Relaxed structures: LaGa0.75Sc0.25O3/K0.5Ag0.5Nb0.75Sb0.25O3 on K0.5Ag0.5TaO3(001)

Each layer is strained to the substrate's lattice, and an alloy is one ordered cell. In a superlattice, the layers' middles were held while the interfaces relaxed.

Bulk LaGa0.75Sc0.25O3, strained in its (001) plane, started from a⁻a⁻c⁺ tilts (LaGa0.75Sc0.25O3), relaxed in r2SCAN:
{"group": "P-1", "cell": {"a": 5.598, "b": 5.598, "c": 7.834, "alpha": 90.05, "beta": 90.08, "gamma": 90.0}, "sites": [["Ga", "1a", 0, 0, 0], ["Ga", "1b", 0, 0, 0.5], ["Ga", "1e", 0.5, 0.5, 0], ["La", "2i", 0.0053, 0.5309, 0.7539], ["La", "2i", 0.4925, 0.0268, 0.7547], ["O", "2i", 0.0792, 0.016, 0.2469], ["O", "2i", 0.2056, 0.2819, 0.5399], ["O", "2i", 0.2238, 0.2755, 0.9587], ["O", "2i", 0.2745, 0.7767, 0.9587], ["O", "2i", 0.2795, 0.7935, 0.5405], ["O", "2i", 0.4258, 0.5134, 0.2414], ["Sc", "1h", 0.5, 0.5, 0.5]]}

Bulk LaGa0.75Sc0.25O3, strained in its (001) plane, started from a⁻a⁻c⁻ tilts (LaGa0.75Sc0.25O3), relaxed in r2SCAN:
{"group": "P-1", "cell": {"a": 5.598, "b": 5.598, "c": 7.835, "alpha": 90.06, "beta": 90.09, "gamma": 90.0}, "sites": [["Ga", "1a", 0, 0, 0], ["Ga", "1b", 0, 0, 0.5], ["Ga", "1e", 0.5, 0.5, 0], ["La", "2i", 0.0053, 0.531, 0.7538], ["La", "2i", 0.4924, 0.0269, 0.7547], ["O", "2i", 0.0792, 0.016, 0.2468], ["O", "2i", 0.2056, 0.2818, 0.5399], ["O", "2i", 0.2236, 0.2758, 0.9587], ["O", "2i", 0.2748, 0.777, 0.9587], ["O", "2i", 0.2794, 0.7934, 0.5406], ["O", "2i", 0.4258, 0.5135, 0.2414], ["Sc", "1h", 0.5, 0.5, 0.5]]}

Bulk K0.5Ag0.5Nb0.75Sb0.25O3, strained in its (001) plane, started from a⁻a⁻c⁺ tilts (K0.5Ag0.5Nb0.75Sb0.25O3), relaxed in r2SCAN:
{"group": "P-1", "cell": {"a": 5.598, "b": 5.598, "c": 7.936, "alpha": 90.01, "beta": 90.01, "gamma": 90.0}, "sites": [["Ag", "2i", 0.0003, 0.5008, 0.7512], ["K", "2i", 0.4998, 0.9989, 0.2494], ["Nb", "1a", 0, 0, 0], ["Nb", "1b", 0, 0, 0.5], ["Nb", "1e", 0.5, 0.5, 0], ["O", "2i", 0.0137, 0.987, 0.75], ["O", "2i", 0.2422, 0.7413, 0.4847], ["O", "2i", 0.2427, 0.7425, 0.014], ["O", "2i", 0.2576, 0.2427, 0.4966], ["O", "2i", 0.2579, 0.2423, 0.0032], ["O", "2i", 0.4778, 0.5091, 0.7496], ["Sb", "1h", 0.5, 0.5, 0.5]]}

Bulk K0.5Ag0.5Nb0.75Sb0.25O3, strained in its (001) plane, started from a⁻a⁻c⁻ tilts (K0.5Ag0.5Nb0.75Sb0.25O3), relaxed in r2SCAN:
{"group": "P-1", "cell": {"a": 5.598, "b": 5.598, "c": 7.942, "alpha": 90.0, "beta": 90.01, "gamma": 90.0}, "sites": [["Ag", "2i", 0.0003, 0.5001, 0.7513], ["K", "2i", 0.4998, 0.0002, 0.7505], ["Nb", "1a", 0, 0, 0], ["Nb", "1b", 0, 0, 0.5], ["Nb", "1e", 0.5, 0.5, 0], ["O", "2i", 0.0095, 0.9977, 0.75], ["O", "2i", 0.2487, 0.748, 0.4926], ["O", "2i", 0.2489, 0.7487, 0.0068], ["O", "2i", 0.2512, 0.2494, 0.4948], ["O", "2i", 0.2518, 0.2484, 0.0048], ["O", "2i", 0.485, 0.5017, 0.7496], ["Sb", "1h", 0.5, 0.5, 0.5]]}

A superlattice of the two layers (6 Ag, 10 Ga, 5 K, 13 La, 8 Nb, 72 O, 3 Sb and 3 Sc atoms), relaxed in r2SCAN:
120
Lattice="5.598 0 0 0 5.598 0 -0.0304 -0.0257 47.2859" pbc="T T T"
O 4.193 1.362 0.049
Nb 5.575 0.028 0.113
Ga 2.818 2.825 0.078
O 4.314 4.137 0.176
O 0.184 0.101 2.003
Ag 0.027 2.826 1.954
O 2.469 2.756 1.99
K 2.81 5.588 1.972
O 4.254 4.15 3.8
O 4.138 1.349 3.897
Sb 2.786 2.807 3.929
Nb 0.006 0.01 4.017
O 1.447 4.277 4.06
O 1.325 1.47 4.174
Ag 5.579 2.805 5.945
O 2.957 2.854 5.941
K 2.8 0.013 5.963
O 5.484 5.52 5.965
O 1.361 1.44 7.825
Nb 0.002 -0.001 7.936
Nb 2.801 2.798 7.936
O 1.446 4.24 7.911
O 4.156 1.355 7.962
O 4.241 4.155 8.047
O 0.079 0.071 9.92
O 2.677 2.746 9.924
Ag 0.004 2.792 9.911
K 2.803 5.59 9.916
O 4.245 4.147 11.783
Nb 0.003 -0.002 11.904
O 4.159 1.356 11.877
Sb 2.802 2.797 11.904
O 1.445 4.237 11.932
O 1.359 1.446 12.026
K 2.801 0.004 13.893
Ag 0.002 2.801 13.898
O 2.927 2.847 13.885
O 5.525 5.523 13.889
O 1.318 1.503 15.704
O 4.129 1.365 15.92
Nb 2.789 2.69 15.86
O 1.483 4.299 15.854
Nb 0.014 5.482 15.888
O 4.251 4.161 16.02
Ag 0.03 2.709 17.849
K 2.817 5.54 17.841
O 0.144 0.161 17.855
O 2.563 2.708 17.884
O 4.417 3.992 19.515
O 4.049 1.18 19.817
Sb 2.842 2.779 19.841
Nb 0.003 5.555 19.865
O 1.651 4.365 20.004
O 1.365 1.445 20.149
O 3.188 2.892 21.765
O 5.324 5.427 21.76
La 2.799 0.061 22.029
Ag -0.002 2.797 22.031
O 1.345 1.445 23.445
O 1.56 4.347 23.597
Ga 2.772 2.795 23.752
Ga 0.019 5.548 23.784
O 4.065 1.245 23.976
O 4.25 4.134 24.099
La 5.569 2.643 25.62
O 0.393 0.126 25.709
O 2.401 2.788 25.663
La 2.817 5.472 25.722
O 4.018 1.136 27.406
O 4.468 3.993 27.355
Ga -0.01 0 27.691
Sc 2.801 2.791 27.685
O 1.143 1.577 28.01
O 1.582 4.456 27.974
La 2.748 0.146 29.689
O 3.206 2.723 29.721
La 0.023 2.962 29.67
O 5.153 5.486 29.678
O 1.245 1.53 31.294
O 1.529 4.336 31.294
Ga -0.008 -0.012 31.618
Ga 2.791 2.787 31.618
O 4.053 1.237 31.941
O 4.336 4.043 31.941
La 5.557 2.612 33.546
O 2.372 2.86 33.509
La 2.83 5.434 33.539
O 0.432 0.075 33.552
O 4.02 1.14 35.217
O 4.434 4.005 35.222
Ga -0.014 -0.016 35.535
Sc 2.785 2.783 35.535
O 1.136 1.562 35.847
O 1.55 4.426 35.852
La 2.74 0.133 37.53
La 0.013 2.955 37.523
O 5.138 5.491 37.518
O 3.198 2.707 37.56
O 1.232 1.523 39.129
O 1.521 4.33 39.138
Ga -0.021 -0.021 39.446
Ga 2.782 2.773 39.451
O 4.04 1.223 39.776
O 4.329 4.03 39.778
O 2.37 2.839 41.344
O 0.411 0.072 41.382
La 5.554 2.599 41.378
La 2.82 5.411 41.373
O 3.988 1.095 43.1
O 4.447 3.965 43.068
Ga -0.01 5.555 43.344
Sc 2.769 2.762 43.38
O 1.571 4.438 43.639
O 1.107 1.561 43.68
La 2.761 0.061 45.342
O 5.208 5.463 45.328
O 3.138 2.789 45.396
La -0.029 2.882 45.383
O 1.35 1.394 46.938
O 1.44 4.251 46.984
